Relaxed surfaces of RbLa3Hf4Te2Ta2O24 (P-3)

Miller indices refer to the conventional cell with roughly a = 5.4 Å, c = 21.6 Å. A slab's termination, or an adsorbate's site, needn't be the most stable one. Unless it was free, the lattice is the bulk crystal's, which may come from another functional.

A (0001) slab (8 Hf, 6 La, 48 O, 2 Rb, 4 Ta and 4 Te atoms), relaxed in r2SCAN:
72
Lattice="5.3958 0 0 0 9.3457 0 0 0 37.4655" pbc="T T F"
Rb 0.035 9.285 8.275
O 1.739 2.764 9.926
O 2.108 0.068 9.987
O 4.288 1.706 9.978
O 4.761 4.807 9.99
O 1.552 6.485 9.997
O 4.444 7.544 10.053
Hf 0.011 3.142 10.897
Te 2.701 1.558 11.034
Hf 2.69 7.765 11.05
Te 0.001 6.233 11.061
O 3.631 2.883 12.129
O 3.361 0.123 12.198
O 1.104 1.72 12.159
O 0.713 4.766 12.155
O 3.794 6.334 12.197
O 0.898 7.547 12.227
La 0.008 0.056 13.62
La 2.694 4.617 13.614
O 4.425 1.762 15.083
O 1.632 2.961 15.082
O 4.684 4.613 15.072
O 1.789 6.404 15.074
O 4.377 7.683 15.075
O 1.979 9.287 15.086
Hf 0.017 6.232 16.143
Hf 2.682 1.556 16.197
Ta 5.38 3.117 16.197
Ta 2.715 7.787 16.166
O 0.92 1.74 17.286
O 3.719 2.996 17.283
O 0.709 4.619 17.272
O 3.674 6.436 17.27
O 1.066 7.63 17.273
O 3.405 9.29 17.283
La 2.696 4.72 18.732
La 0.002 9.299 18.733
O 1.989 0.054 20.194
O 4.374 1.677 20.183
O 1.778 2.933 20.179
O 4.689 4.729 20.182
O 1.632 6.389 20.192
O 4.419 7.583 20.196
Ta 2.714 1.556 21.268
Hf 0.016 3.116 21.268
Ta 5.379 6.232 21.299
Hf 2.681 7.786 21.323
O 3.41 0.059 22.393
O 1.066 1.712 22.384
O 3.668 2.911 22.382
O 0.719 4.732 22.38
O 3.717 6.335 22.39
O 0.909 7.615 22.392
La 2.69 4.617 23.846
La 0.004 0.056 23.852
O 1.8 6.471 25.239
O 4.462 1.79 25.337
O 1.594 2.953 25.306
O 4.732 4.55 25.267
O 4.299 7.685 25.268
O 1.985 9.253 25.31
Te 5.393 3.115 26.431
Hf 0.008 6.254 26.416
Te 2.697 7.786 26.404
Hf 2.687 1.531 26.569
O 3.649 6.475 27.413
O 0.959 1.908 27.539
O 3.806 2.967 27.487
O 0.59 4.605 27.478
O 1.146 7.534 27.469
O 3.332 9.211 27.475
Rb 2.663 4.734 29.19

A (10-13) slab (12 Hf, 9 La, 72 O, 3 Rb, 6 Ta and 6 Te atoms), relaxed in r2SCAN with the first 47 atoms held:
108
Lattice="5.3958 0 0 2.6979 25.7214 0 0 0 29.4205" pbc="T T F"
O 3.646 1.135 12.449
Te 5.396 12.084 12.366
O 6.971 18.196 12.409
O 6.315 20.647 12.647
O 3.416 7.043 12.734
Rb 2.698 15.534 12.751
O 7.376 24.026 12.768
O 4.477 10.422 12.856
O 4.448 4.212 13.054
O 3.821 12.872 13.094
Te 5.396 18.984 13.136
Hf 2.698 5.246 13.495
La 5.396 8.237 13.581
O 3.796 20.004 13.635
Hf 2.698 11.307 13.719
O 4.765 17.305 13.779
O 0.707 0.15 13.963
O 6.34 12.276 14.011
O 1.655 3.545 14.081
O 4.354 23.14 14.132
O 0.939 6.06 14.246
O 2.017 9.385 14.451
Ta 2.698 24.133 14.626
La 2.698 1.4 14.71
Ta 5.396 4.388 14.795
O 6.076 19.136 14.97
O 7.155 22.462 15.174
O 3.739 5.382 15.289
O 6.439 24.977 15.34
O 1.754 16.245 15.41
O 4.689 2.65 15.457
O 3.329 11.217 15.641
Hf 5.396 17.214 15.701
O 4.298 8.517 15.786
La 2.698 20.284 15.839
Hf 5.396 23.275 15.926
Te 2.698 9.537 16.284
O 4.273 15.649 16.326
O 3.646 24.309 16.366
O 3.617 18.1 16.565
O 0.718 4.496 16.652
Rb 5.396 12.987 16.669
O 4.678 21.479 16.686
O 1.779 7.875 16.774
O 1.75 1.665 16.972
O 1.123 10.326 17.012
Te 2.698 16.438 17.054
Te 2.449 14.101 8.127
O 3.874 12.672 8.277
O 1.39 12.637 8.808
O 6.255 15.093 8.761
O 6.266 9.443 8.875
Rb 5.36 17.744 9.208
O 1.636 6.56 9.275
O 3.473 14.881 9.544
La 2.618 10.682 9.643
Hf 5.125 13.61 9.631
Hf 5.55 7.882 9.712
O 2.109 19.374 9.87
O 3.503 2.582 10.005
O 4.394 5.981 10.145
O 3.629 8.479 10.18
O 6.941 25.568 10.266
O 4.607 11.807 10.633
Ta 2.848 1.033 10.791
Ta 2.762 6.779 10.775
La 5.309 3.875 10.859
O 1.011 1.74 11.218
O 3.427 21.691 11.201
O 4.476 24.962 11.157
O 1.083 7.929 11.436
O 4.461 18.796 11.497
O 2.025 5.081 11.574
O 5.921 13.735 11.559
Hf 2.716 19.89 11.639
O 1.612 11.074 11.873
Hf 2.766 25.674 11.864
La 5.247 22.731 11.983
La 2.647 5.66 17.388
Hf 5.295 2.814 17.542
Hf 5.362 8.733 17.584
O 6.485 17.439 17.561
O 3.633 9.667 17.947
O 2.178 14.777 17.85
O 6.053 23.45 17.864
O 6.985 20.584 18.014
O 4.794 6.749 18.077
O 4.358 1.093 18.248
O 3.598 3.614 18.197
La 2.752 24.585 18.531
Ta 2.516 1.768 18.643
Ta 5.321 21.729 18.64
O 3.486 16.708 18.797
O 1.145 3.014 19.118
O 5.531 7.384 19.138
O 4.444 20.05 19.257
O 3.682 22.544 19.269
O 1.833 0.254 19.422
O 4.705 13.722 19.749
Hf 2.524 20.651 19.733
Hf 2.983 14.874 19.757
La 5.482 17.852 19.761
O 6.441 21.979 20.147
O 6.712 15.899 20.574
O 7.203 19.093 20.572
O 1.876 13.441 20.689
Te 5.669 14.423 21.225
O 4.209 15.821 21.165

A (01-13) slab (12 Hf, 9 La, 72 O, 3 Rb, 6 Ta and 6 Te atoms), relaxed in r2SCAN with the first 42 atoms held:
108
Lattice="5.3958 0 0 -2.6979 25.7214 0 0 0 28.9175" pbc="T T F"
Te 0 18.875 12.293
O 3.617 1.98 12.417
La 2.698 15.878 12.384
Ta 0 12.878 12.476
O 0.944 20.457 12.785
Hf 0 0.831 12.876
O 1.655 11.883 12.957
O 1.6 18.006 13.023
O 0.718 14.618 13.132
Rb 0 23.175 13.214
O 1.98 6.009 13.296
O 1.098 2.622 13.405
O 1.043 8.745 13.47
O 1.754 0.171 13.643
Hf 2.698 19.796 13.552
La 0 4.75 14.044
Ta 2.698 7.75 13.952
O -0.919 18.648 14.011
Te 2.698 1.752 14.135
O -0.707 12.777 14.334
O -2.067 21.516 14.415
O 3.646 9.413 14.497
O 4.273 0.767 14.56
O 3.637 15.601 14.644
O 3.378 3.49 14.74
O 4.354 6.896 14.659
Hf 0 14.585 15.082
La 2.698 11.587 15.173
Hf 0 8.59 15.263
O 2.017 19.685 15.606
O 1.759 7.573 15.702
O 1.041 16.279 15.686
O 1.75 13.762 15.848
O 1.123 22.407 15.786
O 2.067 1.658 15.931
O 0.707 10.397 16.012
Te 2.698 21.422 16.211
O 0.919 4.526 16.335
La 0 18.424 16.302
Ta 2.698 15.424 16.394
O -1.754 23.003 16.702
Hf 2.698 3.378 16.794
O 1.046 17.261 7.897
O -0.37 22.606 8.003
Te 2.659 16.306 8.474
O -1.772 17.927 8.606
O -1.368 25.625 8.629
Hf 0.106 24.152 8.955
Rb 2.968 20.836 9.17
O 4.607 3.589 9.348
O 4.003 0.306 9.419
O 2.023 23.605 9.421
O -1.207 15.544 9.461
Hf -0.065 17.269 9.598
O 3.872 6.297 9.682
La 2.802 2.237 10.129
O 1.705 16.207 10.133
Te -2.502 25.153 10.107
Ta -0.155 5.08 10.219
O 0.913 6.886 10.53
O 1.916 10.285 10.471
O 0.598 18.983 10.479
O 1.681 4.4 10.611
O -0.974 24.068 10.636
O 1.018 13.111 10.848
O 0.762 1.14 10.919
Hf 2.621 6.181 11.236
Hf 2.597 11.959 11.234
La 0.189 9.146 11.253
O -0.728 17.187 11.676
O -0.919 11.196 11.845
O 3.717 13.691 11.837
O 4.39 4.928 11.877
O -1.573 19.884 11.873
O 2.151 24.906 11.873
O 3.375 7.89 12.128
O -1.045 14.362 16.856
O -1.179 20.479 16.979
O 3.505 17.067 17.141
O 3.79 5.2 17.248
O -0.68 8.444 17.204
Rb -2.636 25.575 17.168
O 3.828 11.311 17.369
Hf -0.018 22.479 17.648
La 2.708 7.374 17.822
O 4.375 2.854 17.899
O 1.743 21.217 17.926
Te 0.036 4.419 17.988
Ta 0.091 10.181 17.962
O 0.52 24.246 18.131
O 2.075 15.187 18.269
O 1.544 3.389 18.493
O 1.216 18.182 18.542
O 1.731 9.332 18.58
O 0.99 11.826 18.582
O 0.499 5.958 18.857
La -0.084 14.025 18.971
Hf 2.902 11.237 19.094
Hf 2.924 16.838 19.167
O -0.759 21.952 19.438
O -1.016 9.904 19.481
O -1.487 18.609 19.737
O -0.738 16.144 19.83
La 2.871 20.667 19.824
O 3.619 12.802 19.902
Ta 0.36 18.009 20.183
O 1.694 16.777 20.748
O 0.966 19.518 21.01

A (11-20) slab (16 Hf, 12 La, 96 O, 4 Rb, 8 Ta and 8 Te atoms), relaxed in r2SCAN with the first 56 atoms held:
144
Lattice="9.3457 0 0 0 21.5655 0 0 0 26.239" pbc="T T F"
O 0.103 2.045 11.139
O 9.287 7.129 11.053
O 0.055 12.238 11.064
O 9.242 17.336 11.09
Rb 4.673 0 11.771
Hf 7.788 3.017 11.771
Te 1.558 3.103 11.771
La 4.673 5.666 11.771
Hf 1.558 8.22 11.771
Ta 7.788 8.231 11.771
La 4.673 10.783 11.771
Ta 1.558 13.334 11.771
Hf 7.788 13.345 11.771
La 4.673 15.9 11.771
Hf 1.558 18.549 11.771
Te 7.788 18.463 11.771
O 9.243 19.521 12.402
O 0.103 4.229 12.451
O 9.291 9.328 12.478
O 0.059 14.436 12.488
O 2.874 4.229 12.69
O 6.425 9.328 12.718
O 2.928 14.436 12.709
O 6.514 19.521 12.715
O 2.976 9.328 12.814
O 6.358 14.436 12.812
O 6.368 4.229 12.869
O 2.935 19.521 12.893
O 1.738 2.045 13.346
O 7.66 7.129 13.427
O 1.697 12.238 13.425
O 7.65 17.336 13.37
O 7.504 2.045 13.524
O 1.744 7.129 13.53
O 7.594 12.238 13.521
O 1.799 17.336 13.549
O 4.776 2.045 13.837
O 4.614 7.129 13.751
O 4.728 12.238 13.761
O 4.57 17.336 13.788
Rb 0 0 14.468
Hf 3.115 3.017 14.468
Te 6.23 3.103 14.468
La 0 5.666 14.468
Ta 3.115 8.231 14.468
Hf 6.23 8.22 14.468
La 0 10.783 14.468
Hf 3.115 13.345 14.468
Ta 6.23 13.334 14.468
La 0 15.9 14.468
Te 3.115 18.463 14.468
Hf 6.23 18.549 14.468
O 4.776 4.229 15.149
O 4.57 19.521 15.1
O 4.618 9.328 15.175
O 4.732 14.436 15.186
O 1.761 2.868 7.785
O 7.48 3.578 7.821
O 1.932 17.156 8.109
O 1.695 7.176 8.234
O 7.685 7.154 8.22
O 1.664 12.139 8.192
O 4.776 12.242 8.249
O 7.676 12.272 8.197
O 7.625 17.021 8.183
Rb 9.147 1.114 8.31
O 4.871 2.365 8.287
O 4.586 7.243 8.268
O 4.518 19.115 8.472
La 9.233 5.767 8.932
Hf 3.055 3.114 9.044
Te 6.218 3.39 9.112
Ta 3.085 7.997 9.147
Hf 6.224 8.075 9.125
La 0.06 10.894 9.109
Hf 3.116 13.036 9.114
Ta 6.257 13.007 9.149
Hf 6.308 18.049 9.065
La 9.301 15.863 9.222
Te 3.175 17.96 9.165
O 4.66 16.765 9.273
O 4.743 4.496 9.642
O 4.572 9.343 9.748
O 4.773 14.187 9.896
O 1.798 9.294 10.022
O 7.564 14.378 9.992
O 2.2 19.38 9.976
O 7.593 9.307 10.13
O 1.745 14.346 10.074
O 7.489 19.372 10.108
O 1.712 4.291 10.247
O 7.35 4.462 10.311
O 6.604 2.023 10.385
O 2.815 2.034 10.772
O 3 7.04 10.772
O 6.467 12.048 10.755
O 2.719 17.089 10.847
O 6.334 7.139 10.869
O 2.897 12.128 10.858
O 6.484 17.28 10.97
O 7.534 4.285 15.269
O 1.954 4.476 15.392
O 1.776 9.437 15.381
O 7.685 14.426 15.37
O 7.552 9.518 15.484
O 1.673 14.525 15.467
O 1.858 19.531 15.467
O 6.669 17.104 15.928
O 7.415 19.542 15.854
O 2.961 17.275 15.992
O 6.53 2.193 16.131
O 6.426 12.259 16.109
O 2.928 7.22 16.165
O 6.455 7.187 16.247
O 2.874 12.272 16.217
O 2.472 2.185 16.263
O 9.245 7.378 16.343
O 0.101 12.223 16.491
O 9.275 17.069 16.597
O 0.013 4.801 16.966
La 4.718 5.703 17.017
Te 1.498 3.606 17.074
Hf 1.557 8.529 17.125
Ta 7.761 8.559 17.09
La 4.612 10.671 17.13
Hf 7.795 13.49 17.114
Ta 1.588 13.568 17.092
Te 7.8 18.175 17.127
Hf 7.711 3.516 17.174
Hf 1.618 18.452 17.195
La 4.786 15.798 17.307
O 0.155 2.451 17.767
Rb 4.871 20.452 17.929
O 6.343 9.293 18.042
O 9.243 9.324 17.99
O 3.008 9.427 18.047
O 0.087 14.322 17.971
O 2.978 14.39 18.005
O 6.334 14.412 18.019
O 9.147 19.2 17.952
O 2.741 4.41 18.13
O 6.394 4.544 18.056
O 6.539 17.988 18.418
O 2.912 18.697 18.454

A (01-12) slab (12 Hf, 9 La, 72 O, 3 Rb, 6 Ta and 6 Te atoms), relaxed in r2SCAN with the first 50 atoms held:
108
Lattice="5.3958 0 0 0 23.5034 0 0 0 30.036" pbc="T T F"
O 4.678 8.423 12.238
Te 0 4.085 12.355
O 2.017 19.664 12.507
O 1.575 3.043 12.61
Ta 2.698 15.332 12.574
La 2.698 7.056 12.765
O 3.741 11.091 12.866
O 4.353 14.27 12.883
La 0 18.305 12.983
O 1.123 22.318 13.138
O 0.68 5.698 13.241
Ta 0 10.03 13.174
Te 2.698 21.276 13.393
O 3.416 16.939 13.511
O 1.657 9.069 13.73
O 0.948 11.578 13.989
O 4.298 20.297 13.968
O 4.765 3.693 14.11
O 3.642 22.753 14.142
O 1.991 14.923 14.389
Hf 2.698 10.639 14.608
Hf 0 21.974 14.788
O 4.457 9.564 14.87
Rb 2.698 1.858 15.018
O 3.617 6.454 14.987
La 0 13.61 15.018
O 1.779 20.766 15.049
Hf 0 5.245 15.248
O 0.939 17.656 15.166
Hf 2.698 16.58 15.428
O 3.405 12.297 15.647
O 0.631 0.023 15.926
O 1.754 4.467 15.894
O 4.448 15.641 16.047
O 1.098 6.923 16.068
O 3.739 18.15 16.306
O 1.98 10.281 16.525
Te 2.698 5.944 16.643
O 4.715 21.522 16.795
O 4.273 4.901 16.898
Ta 0 17.19 16.862
La 0 8.915 17.053
O 1.043 12.949 17.153
O 1.655 16.128 17.17
La 2.698 20.163 17.271
O 3.821 0.673 17.426
O 3.378 7.556 17.529
Ta 2.698 11.888 17.462
Te 0 23.134 17.681
O 0.718 18.797 17.798
O 1.772 6.721 7.921
O 1.026 9.353 8.684
O 3.742 20.395 8.786
La 5.297 5.404 8.86
Ta 2.38 8.067 9.015
O 3.453 4.108 9.081
Te 5.357 19.361 9.192
O 4.223 7.357 9.354
O 0.923 20.93 9.613
O 3.473 9.788 9.682
O 2.139 1.7 9.932
O 1.491 18.431 10.013
O 4.594 13.142 10.152
Hf 5.208 9.01 10.252
Hf 2.633 20.11 10.477
O 1.522 7.59 10.592
Rb 5.369 0.058 10.739
O 0.956 4.592 10.706
Hf 2.726 3.319 10.775
La 2.855 11.859 10.803
O 4.406 18.978 10.805
O 3.714 15.845 11.002
Hf 5.292 14.638 11.195
O 0.627 10.518 11.362
O 4.475 2.625 11.575
O 3.293 21.66 11.617
O 1.765 13.797 11.677
O 3.86 5.125 11.776
O 1.023 16.256 12.068
O 4.372 10.963 17.968
O 1.536 22.094 18.261
O 2.102 5.56 18.419
O 3.631 13.423 18.359
O 0.921 1.091 18.461
O 4.768 16.702 18.674
Hf 0.104 12.582 18.841
O 1.682 11.374 19.034
O 0.99 8.241 19.231
La 2.541 15.361 19.233
Hf 2.67 0.397 19.261
Rb 0.027 3.658 19.297
O 4.439 22.628 19.33
O 3.874 19.63 19.444
Hf 2.763 7.11 19.559
Hf 0.188 18.21 19.784
O 0.802 14.078 19.884
O 3.905 8.789 20.023
O 3.256 2.016 20.104
O 4.473 6.29 20.423
O 1.923 17.431 20.354
O 1.172 19.863 20.682
Te 0.039 7.859 20.844
Ta 3.016 19.152 21.021
O 1.943 23.112 20.955
O 1.654 6.824 21.25
La 0.099 21.815 21.176
O 4.37 17.867 21.352
O 3.624 20.499 22.115

A (10-11) slab (12 Hf, 9 La, 72 O, 3 Rb, 6 Ta and 6 Te atoms), relaxed in r2SCAN with the first 45 atoms held:
108
Lattice="5.3958 0 0 2.6979 22.0659 0 0 0 30.1274" pbc="T T F"
O 6.027 18.066 12.448
O 1.75 10.6 12.517
O 4.457 5.358 12.585
Hf 5.396 11.723 12.562
Rb 2.698 20.087 12.78
Hf 2.698 6.385 12.999
O 0.948 7.508 13.044
O 3.637 12.75 12.975
O 2.067 0.041 13.112
O 6.995 15.594 13.542
O 3.378 2.176 13.575
Te 5.396 16.725 13.646
O 4.353 10.34 13.714
La 5.396 3.558 13.98
O 3.821 17.72 14.046
Ta 2.698 11.383 14.082
O 6.437 12.487 14.19
O 1.98 4.976 14.348
O 4.477 15.345 14.693
O 3.405 7.125 14.809
Hf 2.698 0.639 14.941
O 7.15 21.695 15.013
La 5.396 8.559 15.064
O 6.34 17.489 15.115
Hf 2.698 16.479 15.186
O 1.991 9.993 15.318
O 0.919 1.773 15.434
O 3.416 12.142 15.78
O 4.354 4.631 15.937
Ta 2.698 5.736 16.046
La 5.396 13.56 16.147
O 4.273 21.464 16.081
O 1.043 6.778 16.414
Te 5.396 0.393 16.482
O 3.796 1.524 16.586
O 2.017 14.942 16.553
O 3.329 17.077 17.015
O 4.448 9.61 17.084
Hf 2.698 10.733 17.129
O 1.759 4.368 17.152
Rb 5.396 19.097 17.347
O 6.335 11.761 17.542
Hf 5.396 5.395 17.566
O 3.646 6.518 17.611
O 7.462 21.118 17.679
O 4.419 11.537 7.908
Hf 2.698 12.467 8.223
O 6.392 13.463 8.303
Rb 5.408 21.069 8.499
O 4.972 0.625 8.59
Te 2.593 17.439 9.028
O 0.84 3.151 9.108
O 1.7 11.107 9.154
O 6.377 18.57 9.332
Ta 5.398 12.229 9.47
O 4.055 16.172 9.532
O 3.653 13.251 9.695
La 2.625 4.389 9.792
O 4.477 5.888 9.838
O 3.593 18.624 10.148
Hf 5.494 1.614 10.161
O 6.267 8.008 10.245
O 6.966 16.27 10.188
O 1.842 0.57 10.442
Hf 5.261 17.448 10.599
La 2.588 9.402 10.748
O 4.769 10.861 10.746
O 3.722 2.693 10.828
O 6.093 13.083 11.129
Ta 5.364 6.711 11.28
O 1.61 5.555 11.428
O 4.35 0.382 11.534
La 2.732 14.615 11.539
Te 2.756 1.346 11.91
O 3.767 7.769 11.855
O 1.217 2.523 11.981
O 4.658 15.95 12.06
O 0.718 1.167 18.1
O 4.244 14.624 18.108
O 1.611 9.311 18.22
Te 2.641 15.773 18.196
La 2.683 2.509 18.505
O 6.454 16.726 18.664
Ta 5.37 10.291 18.798
O 3.741 11.518 18.783
O 4.685 4.013 18.974
O 7.077 14.363 19.134
O 6.025 6.214 19.392
La 2.725 7.649 19.387
Hf 2.776 21.705 19.534
Hf 5.291 15.427 19.726
O 4.51 8.995 19.828
O 3.541 16.401 19.763
O 4.492 20.578 19.808
O 3.73 0.827 19.933
O 6.314 11.035 20.305
La 2.432 12.572 20.316
O 1.717 3.787 20.417
Ta 5.374 4.825 20.652
O 7.051 20.552 20.739
O 1.223 0.841 20.758
O 4.915 13.641 20.784
O 3.67 5.936 20.955
Te 5.447 21.654 21.045
O 5.567 14.644 21.611
O 4.395 3.593 21.811
Hf 2.677 4.567 21.887
O 0.971 5.523 22.202

A (2-1-11) slab (16 Hf, 12 La, 96 O, 4 Rb, 8 Ta and 8 Te atoms), relaxed in r2SCAN with the first 59 atoms held:
144
Lattice="9.3457 0 0 4.6729 21.7336 0 0 0 28.3283" pbc="T T F"
O 6.369 11.268 11.971
O 2.921 11.256 12.066
La 4.673 4.617 12.19
O 11.187 18.583 12.17
O 9.401 11.226 12.305
O 7.608 18.56 12.347
Hf 1.558 7.152 12.508
Ta 7.788 7.163 12.509
O 12.323 16.334 12.549
O 9.449 3.107 12.687
O 6.472 16.311 12.727
La 4.673 9.695 12.826
O 2.874 3.078 12.924
O 9.242 16.282 12.964
O 6.368 3.056 13.102
Hf 7.788 12.237 13.144
Ta 10.903 12.226 13.142
O 1.738 0.829 13.304
O 9.291 8.163 13.347
O 7.504 0.807 13.481
La 4.673 14.772 13.461
O 6.425 8.133 13.585
O 2.976 8.121 13.68
O 4.776 0.768 13.792
Te 7.788 17.315 13.779
Hf 10.903 17.401 13.79
O 7.66 5.864 14.016
O 9.405 13.231 13.991
O 1.744 5.851 14.118
O 2.928 13.204 14.211
Rb 4.673 20.394 14.164
O 4.614 5.823 14.337
O 6.358 13.191 14.312
Hf 3.115 1.654 14.539
Te 6.23 1.739 14.549
O 9.243 18.286 14.537
O 11.042 10.933 14.648
O 7.594 10.921 14.743
O 6.514 18.248 14.847
La 9.346 4.282 14.867
O 4.728 10.891 14.982
O 12.28 18.225 15.024
Ta 3.115 6.828 15.186
Hf 6.23 6.817 15.185
O 7.65 15.999 15.226
O 4.776 2.773 15.364
O 11.145 15.977 15.404
La 9.346 9.36 15.503
O 7.547 2.743 15.601
O 4.57 15.947 15.641
O 1.695 2.721 15.779
Hf 3.115 11.902 15.821
Ta 6.23 11.892 15.819
O 6.411 0.494 15.981
O 4.618 7.828 16.024
La 9.346 14.437 16.138
O 2.832 0.472 16.158
O 1.752 7.798 16.262
O 7.649 7.786 16.357
O 1.64 3.578 8.088
O 4.514 1.74 8.314
O 7.735 6.493 8.794
O 1.75 6.936 8.83
O 4.619 6.557 8.998
Te 6.118 2.597 9.1
Hf 2.98 2.747 9.17
Rb 4.966 20.932 9.2
La 9.536 5.165 9.322
O 7.669 11.645 9.498
O 11.017 11.598 9.461
O 4.776 11.79 9.489
O 6.736 19.099 9.695
Hf 6.315 7.283 9.822
Ta 3.176 7.388 9.919
O 4.726 3.663 9.97
O 7.719 16.421 10.03
O 11.147 16.841 10.004
La 9.465 10.183 10.176
O 6.414 1.216 10.385
O 7.506 3.554 10.372
O 4.612 16.576 10.426
Hf 3.119 12.422 10.475
Ta 6.283 12.396 10.479
O 2.684 1.263 10.596
O 4.653 8.606 10.576
O 1.725 3.6 10.657
La 9.328 15.2 10.901
Hf 6.416 17.594 10.867
O 7.613 8.426 11.01
O 1.879 8.528 11.029
O 9.411 1.169 11.075
Te 12.461 17.527 11.087
O 4.328 18.962 11.192
O 4.764 13.556 11.322
Rb 9.104 20.686 11.318
O 3.007 6.151 11.35
O 6.358 6.172 11.476
O 7.603 13.541 11.522
O 11.088 13.522 11.636
O 9.292 6.179 11.667
Hf 7.744 2.09 11.77
Te 1.532 2.121 11.867
Te 12.483 16.948 16.462
Hf 6.247 16.995 16.532
O 2.933 5.501 16.704
O 4.727 12.86 16.679
O 6.395 5.477 16.812
Rb 9.399 19.923 16.839
O 0.203 0.247 16.927
O 7.657 12.868 16.869
O 9.248 5.491 17.001
O 11.025 12.894 17.009
Hf 7.79 1.438 17.244
Te 1.583 1.541 17.231
La 4.617 3.968 17.35
O 2.793 10.493 17.286
O 6.399 10.604 17.324
O 4.589 17.89 17.255
O 9.369 10.42 17.741
O 12.311 15.473 17.698
O 11.256 17.761 17.685
O 9.453 2.523 17.923
Hf 1.541 6.65 17.863
Ta 7.736 6.665 17.853
O 7.651 17.808 17.888
O 6.502 15.505 17.976
La 4.54 8.925 18.144
O 2.921 2.259 18.275
O 6.442 2.627 18.314
Ta 10.842 11.636 18.416
O 9.3 15.377 18.381
Hf 7.698 11.749 18.511
O 9.235 7.279 18.839
O 3.013 7.438 18.849
O 6.335 7.387 18.815
O 6.638 1.327 18.905
La 4.465 13.865 19.002
Hf 11.02 16.331 19.159
Te 7.882 16.459 19.199
O 9.401 12.436 19.357
O 2.94 12.035 19.501
O 6.274 12.533 19.536
O 9.479 17.327 20.01
O 12.316 15.377 20.224

A (01-11) slab (12 Hf, 9 La, 72 O, 3 Rb, 6 Ta and 6 Te atoms), relaxed in r2SCAN with the first 45 atoms held:
108
Lattice="5.3958 0 0 -2.6979 22.0659 0 0 0 30.1143" pbc="T T F"
O -0.707 12.938 12.307
O 3.796 4.764 12.399
O -1.575 20.435 12.517
Te 0 19.364 12.564
La 2.698 11.528 12.669
O 1.575 2.62 12.82
Te 0 3.692 12.773
O 1.6 18.292 12.938
O 0.707 10.117 13.031
O -0.718 7.969 13.5
Hf 0 14.362 13.648
O -1.759 15.468 13.6
O 0.944 20.667 13.585
La 2.698 6.527 13.752
O 0.68 5.101 13.955
O 1.75 13.321 14.072
O -0.919 18.541 14.09
Hf 2.698 19.777 14.068
O 4.765 2.966 14.418
O 3.741 10.465 14.635
Ta 0 9.364 14.731
O 1.041 15.731 14.815
Rb 2.698 0.99 14.952
O 1.657 8.314 15.089
Ta 2.698 14.681 15.173
O -1.043 13.58 15.269
O -2.067 21.079 15.486
Hf 0 4.268 15.835
O 3.617 5.504 15.814
O 0.948 10.724 15.832
O 2.017 18.944 15.949
La 0 17.518 16.152
O 1.754 3.378 16.319
O -0.939 8.577 16.304
Hf 2.698 9.683 16.256
O 3.416 16.076 16.404
O 1.991 13.928 16.873
O 1.098 5.753 16.966
Te 2.698 20.353 17.131
O 1.123 21.425 17.084
La 0 12.517 17.235
Te 2.698 4.681 17.34
O 4.273 3.61 17.387
O -1.098 19.281 17.505
O 3.405 11.107 17.597
O 0.986 19.311 7.893
Te 2.592 18.189 8.078
O -1.847 19.676 8.762
O 1.789 7.073 8.914
O -1.275 17.161 8.853
O 0.923 14.336 9.006
Hf 2.637 13.385 9.316
O 3.444 4.296 9.55
O -1.044 12.414 9.455
Hf -0.131 18.755 9.471
La -0.121 5.589 9.563
O 1.619 17.521 9.602
O 2.163 1.74 9.958
O 1.038 9.498 10.174
Rb 5.316 0.036 10.342
Ta 2.385 8.168 10.259
O 3.595 14.708 10.339
O 4.238 7.43 10.451
Ta -0.057 13.698 10.563
O 1.64 12.575 10.749
O 0.599 20.048 10.897
Hf 2.724 3.2 11.074
O 0.94 4.486 11.237
O 3.471 9.732 11.281
O -0.743 17.983 11.432
La 2.689 16.593 11.607
O 4.484 2.388 11.732
O 1.52 7.407 11.714
Hf -0.18 8.869 11.655
O 0.654 15.094 11.788
O 2.005 8.894 18.017
Hf 2.632 15.365 18.212
La 0.005 7.496 18.338
O -1.784 21.622 18.264
O 1.035 16.664 18.38
O 3.409 6.034 18.528
O -0.998 14.318 18.56
O 1.766 19.516 18.554
Hf -0.035 20.666 18.627
O 2.112 3.913 18.99
Ta 2.773 10.156 19.327
O 1.159 11.548 19.331
Rb 0.033 2.156 19.442
O -0.96 9.251 19.604
O -1.73 16.614 19.569
O 1.527 14.435 19.721
Ta -0.161 15.459 20.043
O 0.945 6.374 20.346
O -0.279 19.465 20.31
La 2.081 18.131 20.354
Hf 2.739 5.24 20.45
O 3.687 11.512 20.525
O 0.3 20.791 20.63
O 1.691 9.378 20.67
Hf 0.175 10.698 20.806
O 4.43 4.219 21.125
O 3.866 6.741 21.245
O 0.716 16.709 21.202
La 2.446 13.207 21.426
O -0.891 14.467 21.393
Te 0.014 5.663 21.874
O 1.613 4.504 21.957
O 0.876 11.811 22.21
